Relaxed structures from a DFT study of an adlayer of CHC on Si-terminated NiSi2(111)

They can include metastable forms and reference structures, such as a clean host or a free molecule. Learned potentials proposed many of the starting structures, and made any amorphous part.

A slab (32 C, 16 H, 36 Ni and 72 Si atoms), relaxed in rev-vdW-DF2 with the first 54 atoms held:
156
Lattice="11.5344 0 0 -5.7672 9.9891 0 0 0 30" pbc="T T F"
Si 0 2.22 6
Si 3.845 2.22 6
Si 7.69 2.22 6
Si -1.922 5.55 6
Si 1.922 5.55 6
Si 5.767 5.55 6
Si -3.845 8.879 6
Si 0 8.879 6
Si 3.845 8.879 6
Ni 1.922 1.11 6.785
Ni 5.767 1.11 6.785
Ni 9.612 1.11 6.785
Ni 0 4.44 6.785
Ni 3.845 4.44 6.785
Ni 7.69 4.44 6.785
Ni -1.922 7.769 6.785
Ni 1.922 7.769 6.785
Ni 5.767 7.769 6.785
Si 0 0 7.57
Si 3.845 0 7.57
Si 7.69 0 7.57
Si -1.922 3.33 7.57
Si 1.922 3.33 7.57
Si 5.767 3.33 7.57
Si -3.845 6.659 7.57
Si 0 6.659 7.57
Si 3.845 6.659 7.57
Si 1.922 1.11 9.139
Si 5.767 1.11 9.139
Si 9.612 1.11 9.139
Si 0 4.44 9.139
Si 3.845 4.44 9.139
Si 7.69 4.44 9.139
Si -1.922 7.769 9.139
Si 1.922 7.769 9.139
Si 5.767 7.769 9.139
Ni 0 0 9.924
Ni 3.845 0 9.924
Ni 7.69 0 9.924
Ni -1.922 3.33 9.924
Ni 1.922 3.33 9.924
Ni 5.767 3.33 9.924
Ni -3.845 6.659 9.924
Ni 0 6.659 9.924
Ni 3.845 6.659 9.924
Si 0 2.22 10.709
Si 3.845 2.22 10.709
Si 7.69 2.22 10.709
Si -1.922 5.55 10.709
Si 1.922 5.55 10.709
Si 5.767 5.55 10.709
Si -3.845 8.879 10.709
Si 0 8.879 10.709
Si 3.845 8.879 10.709
Si 3.868 0.027 12.263
Si 7.663 0.017 12.261
Si 2.002 3.306 12.274
Si 9.63 3.288 12.264
Si 5.803 3.35 12.326
Si -0.015 6.628 12.283
Si 7.656 6.649 12.307
Si 3.869 6.678 12.323
Si -5.702 9.949 12.276
Ni 0.068 2.185 12.971
Ni 3.91 2.219 13.024
Ni 1.942 5.526 13.04
Ni -0.026 8.862 12.985
Ni 3.843 8.959 13.036
Ni 7.739 2.175 13.105
Ni -1.978 5.49 13.079
Ni -3.774 8.88 13.05
Ni 5.733 5.608 13.162
Si 1.929 7.801 13.74
Si 0.013 4.401 13.75
Si 9.74 1.139 13.921
Si -1.924 7.703 13.851
Si 2.065 1.126 13.969
Si 5.757 1.116 14.033
Si 3.826 4.329 14.031
Si 7.603 4.355 13.992
Si 5.792 7.881 14.016
Si 0.107 2.222 15.243
Si -0.09 8.801 15.268
Si -2.025 5.378 15.415
Si 2.048 5.624 15.361
Si -3.666 8.936 15.419
Si 3.771 9.034 15.421
Si 8.017 1.993 15.488
Si 5.694 5.134 15.531
Ni 0.015 4.489 15.966
Ni 2.003 7.824 15.987
Ni -1.961 7.642 16.136
Ni 6.181 0.738 16.295
Ni 1.841 1.009 16.276
Si 4.034 1.813 16.262
Ni 7.714 4.079 16.317
Ni 5.787 8.62 16.311
Ni 10.06 1.054 16.366
Ni 3.821 4.142 16.41
C 8.16 0.155 16.489
C 6.036 6.684 16.575
C 1.914 4.48 16.912
C -0.815 5.992 16.859
Si 7.801 6.312 17.044
Si 0.22 7.447 17.213
Si 0.811 2.927 17.403
C 5.142 7.122 17.595
Si 3.254 6.936 17.722
C 7.514 0.246 17.755
C 4.824 0.955 17.764
C -0.811 5.023 17.895
C 2.66 5.144 17.923
C -2.414 8.076 18.002
C -0.827 2.212 18.088
C 2.087 1.939 18.221
C 7.925 3.358 18.236
C 6.93 4.387 18.189
Si 5.133 3.841 18.29
H 1.563 9.323 18.333
C 2.004 0.568 18.389
H 3.035 2.453 18.426
Si -5.38 9.641 18.388
C 10.553 0.891 18.485
Si -1.844 3.661 18.617
C -3.121 7.09 18.585
H 5.555 7.199 18.612
C 5.351 1.994 18.744
H -0.066 5.243 18.685
Si -2.086 9.766 18.661
Si 7.206 1.746 18.817
H 7.124 5.291 18.779
H 2.624 4.736 18.943
H 9.658 0.585 19.043
C 0.075 7.721 19
C 3.119 7.779 19.352
H -3.382 7.002 19.646
H 4.922 1.9 19.758
C 4.723 4.586 19.933
C 6.24 8.799 20.027
C 0.092 7.662 20.216
C -1.587 3.998 20.413
C 3.196 8.352 20.423
C -1.87 9.873 20.491
C 7.708 1.483 20.565
C 4.526 5.068 21.035
C 6.414 8.363 21.15
H 0.105 7.647 21.286
H 3.249 8.891 21.345
C -1.363 4.329 21.563
C 3.956 0.088 21.69
C 7.927 1.405 21.76
H 4.332 5.509 21.991
H 6.573 7.959 22.129
H -1.178 4.594 22.584
H 4.013 0.268 22.744
H 8.147 1.353 22.807

A slab (32 C, 16 H, 36 Ni and 72 Si atoms), relaxed in rev-vdW-DF2 with the first 54 atoms held:
156
Lattice="11.5344 0 0 -5.7672 9.9891 0 0 0 30" pbc="T T F"
Si 0 2.22 6
Si 3.845 2.22 6
Si 7.69 2.22 6
Si -1.922 5.55 6
Si 1.922 5.55 6
Si 5.767 5.55 6
Si -3.845 8.879 6
Si 0 8.879 6
Si 3.845 8.879 6
Ni 1.922 1.11 6.785
Ni 5.767 1.11 6.785
Ni 9.612 1.11 6.785
Ni 0 4.44 6.785
Ni 3.845 4.44 6.785
Ni 7.69 4.44 6.785
Ni -1.922 7.769 6.785
Ni 1.922 7.769 6.785
Ni 5.767 7.769 6.785
Si 0 0 7.57
Si 3.845 0 7.57
Si 7.69 0 7.57
Si -1.922 3.33 7.57
Si 1.922 3.33 7.57
Si 5.767 3.33 7.57
Si -3.845 6.659 7.57
Si 0 6.659 7.57
Si 3.845 6.659 7.57
Si 1.922 1.11 9.139
Si 5.767 1.11 9.139
Si 9.612 1.11 9.139
Si 0 4.44 9.139
Si 3.845 4.44 9.139
Si 7.69 4.44 9.139
Si -1.922 7.769 9.139
Si 1.922 7.769 9.139
Si 5.767 7.769 9.139
Ni 0 0 9.924
Ni 3.845 0 9.924
Ni 7.69 0 9.924
Ni -1.922 3.33 9.924
Ni 1.922 3.33 9.924
Ni 5.767 3.33 9.924
Ni -3.845 6.659 9.924
Ni 0 6.659 9.924
Ni 3.845 6.659 9.924
Si 0 2.22 10.709
Si 3.845 2.22 10.709
Si 7.69 2.22 10.709
Si -1.922 5.55 10.709
Si 1.922 5.55 10.709
Si 5.767 5.55 10.709
Si -3.845 8.879 10.709
Si 0 8.879 10.709
Si 3.845 8.879 10.709
Si -1.9 3.321 12.248
Si 7.655 0.025 12.279
Si 2.017 3.31 12.316
Si 0.04 6.637 12.256
Si 7.713 6.613 12.286
Si 3.912 6.716 12.31
Si -1.935 9.978 12.278
Si 5.772 9.975 12.272
Si 5.751 3.335 12.351
Ni 0.069 2.234 12.993
Ni 7.702 2.245 12.967
Ni -1.87 5.518 13.034
Ni 2.008 5.589 13.032
Ni -3.867 8.843 13.023
Ni -0.052 8.857 12.956
Ni 5.79 5.618 13.138
Ni 3.876 2.12 13.181
Ni 3.872 8.952 13.167
Si 9.595 1.213 13.799
Si 0.093 4.445 13.803
Si -1.928 7.727 13.799
Si 1.894 7.885 13.767
Si 3.868 4.414 13.894
Si 7.751 4.394 13.901
Si 1.896 1.021 13.97
Si 5.893 1.105 13.977
Si 5.767 7.797 14.089
Si -0.195 2.119 15.288
Si 1.845 5.844 15.303
Si -0.152 8.895 15.288
Si -1.71 5.375 15.416
Si -3.787 8.755 15.373
Si 5.856 5.087 15.48
Si 3.955 8.972 15.57
Si 3.66 1.777 15.71
Ni -1.904 7.663 16.038
Ni 1.738 7.99 16.028
Ni 3.95 4.041 16.14
Ni 7.993 4.194 16.12
Ni 0.192 4.312 16.072
Ni 1.472 0.781 16.225
Ni 6.54 0.71 16.251
Si 8.501 2.003 16.269
C 2.133 4.58 16.599
C 6.357 6.443 16.72
Ni 5.84 8.352 16.656
C 4.661 0.717 17.048
Ni 10.364 0.748 16.997
Si -3.366 6.275 17.024
C 3.426 7.748 17.009
Si 0.018 7.164 17.278
Si 0.569 2.71 17.492
C -0.298 5.363 17.642
C 5.562 1.567 17.743
Si 8.177 0.336 17.849
C 8.34 3.182 17.823
Si 5.44 3.416 17.754
C 2.879 4.804 17.765
C 2.557 8.511 17.833
C 2.103 1.821 17.911
H 3.055 2.36 17.929
C 5.689 6.616 17.948
C 7.195 3.97 18.017
C -2.3 7.912 17.974
Si 3.872 6.334 18.132
C 2.073 0.468 18.232
Si -2.02 9.688 18.351
Si -5.225 9.503 18.628
C -0.7 2.082 18.682
H 2.699 4.184 18.654
C -2.883 6.896 18.653
H 5.856 1.252 18.756
H 7.264 4.746 18.794
C -0.896 5.034 18.807
H 2.173 8.065 18.753
H 6.267 6.744 18.868
C 0.083 7.895 18.972
Si -1.843 3.469 19.075
C 10.839 0.778 19.151
C 4.904 3.705 19.509
C 7.838 0.771 19.594
H -0.916 5.77 19.623
H -3.14 6.842 19.711
H 10.123 0.493 19.931
C 3.539 6.781 19.896
C 4.091 0.17 20.096
C 0.215 8.019 20.18
C -4.96 8.604 20.215
C 4.651 3.904 20.685
C 7.578 1.018 20.757
C 9.043 3.682 20.78
C 3.323 7.116 21.046
H 0.326 8.195 21.229
C 4.07 0.544 21.255
C 6.686 8.112 21.323
H 4.394 4.101 21.705
H 7.339 1.274 21.768
C 8.693 4.046 21.888
H 3.15 7.423 22.057
H 4.059 0.873 22.273
H 6.8 7.658 22.286
H 8.37 4.333 22.868

A slab (36 Ni and 72 Si atoms), relaxed in rev-vdW-DF2 with the first 54 atoms held:
108
Lattice="11.5344 0 0 -5.7672 9.9891 0 0 0 30" pbc="T T F"
Si 0 2.22 6
Si 3.845 2.22 6
Si 7.69 2.22 6
Si -1.922 5.55 6
Si 1.922 5.55 6
Si 5.767 5.55 6
Si -3.845 8.879 6
Si 0 8.879 6
Si 3.845 8.879 6
Ni 1.922 1.11 6.785
Ni 5.767 1.11 6.785
Ni 9.612 1.11 6.785
Ni 0 4.44 6.785
Ni 3.845 4.44 6.785
Ni 7.69 4.44 6.785
Ni -1.922 7.769 6.785
Ni 1.922 7.769 6.785
Ni 5.767 7.769 6.785
Si 0 0 7.57
Si 3.845 0 7.57
Si 7.69 0 7.57
Si -1.922 3.33 7.57
Si 1.922 3.33 7.57
Si 5.767 3.33 7.57
Si -3.845 6.659 7.57
Si 0 6.659 7.57
Si 3.845 6.659 7.57
Si 1.922 1.11 9.139
Si 5.767 1.11 9.139
Si 9.612 1.11 9.139
Si 0 4.44 9.139
Si 3.845 4.44 9.139
Si 7.69 4.44 9.139
Si -1.922 7.769 9.139
Si 1.922 7.769 9.139
Si 5.767 7.769 9.139
Ni 0 0 9.924
Ni 3.845 0 9.924
Ni 7.69 0 9.924
Ni -1.922 3.33 9.924
Ni 1.922 3.33 9.924
Ni 5.767 3.33 9.924
Ni -3.845 6.659 9.924
Ni 0 6.659 9.924
Ni 3.845 6.659 9.924
Si 0 2.22 10.709
Si 3.845 2.22 10.709
Si 7.69 2.22 10.709
Si -1.922 5.55 10.709
Si 1.922 5.55 10.709
Si 5.767 5.55 10.709
Si -3.845 8.879 10.709
Si 0 8.879 10.709
Si 3.845 8.879 10.709
Si -1.889 3.31 12.271
Si 1.956 3.31 12.271
Si 5.801 3.31 12.271
Si -3.811 6.64 12.271
Si 0.034 6.64 12.271
Si 3.879 6.64 12.271
Si -5.733 9.97 12.271
Si -1.889 9.97 12.271
Si 1.956 9.97 12.271
Ni 0.037 2.199 13.065
Ni 3.881 2.199 13.064
Ni 7.726 2.199 13.065
Ni -1.886 5.528 13.065
Ni 1.959 5.529 13.064
Ni 5.804 5.528 13.065
Ni -3.808 8.858 13.065
Ni 0.036 8.858 13.065
Ni 3.881 8.858 13.065
Si 1.961 1.087 13.851
Si 5.806 1.088 13.851
Si 9.651 1.088 13.851
Si 0.039 4.417 13.851
Si 3.884 4.417 13.85
Si 7.729 4.417 13.851
Si -1.883 7.747 13.851
Si 1.961 7.747 13.851
Si 5.806 7.747 13.851
Si 0.055 2.188 15.443
Si 3.9 2.188 15.443
Si 7.745 2.188 15.443
Si -1.867 5.518 15.443
Si 1.978 5.518 15.443
Si 5.823 5.518 15.443
Si -3.79 8.848 15.443
Si 0.055 8.848 15.443
Si 3.9 8.847 15.443
Ni 1.978 1.078 16.158
Ni 5.823 1.078 16.158
Ni 9.668 1.078 16.158
Ni 0.055 4.408 16.158
Ni 3.9 4.408 16.157
Ni 7.745 4.408 16.158
Ni -1.867 7.738 16.158
Ni 1.978 7.737 16.157
Ni 5.823 7.737 16.159
Si -1.867 3.298 16.882
Si 1.978 3.298 16.882
Si 5.823 3.298 16.882
Si -3.789 6.628 16.882
Si 0.056 6.628 16.882
Si 3.9 6.628 16.882
Si -5.712 9.957 16.882
Si -1.867 9.957 16.882
Si 1.978 9.957 16.882
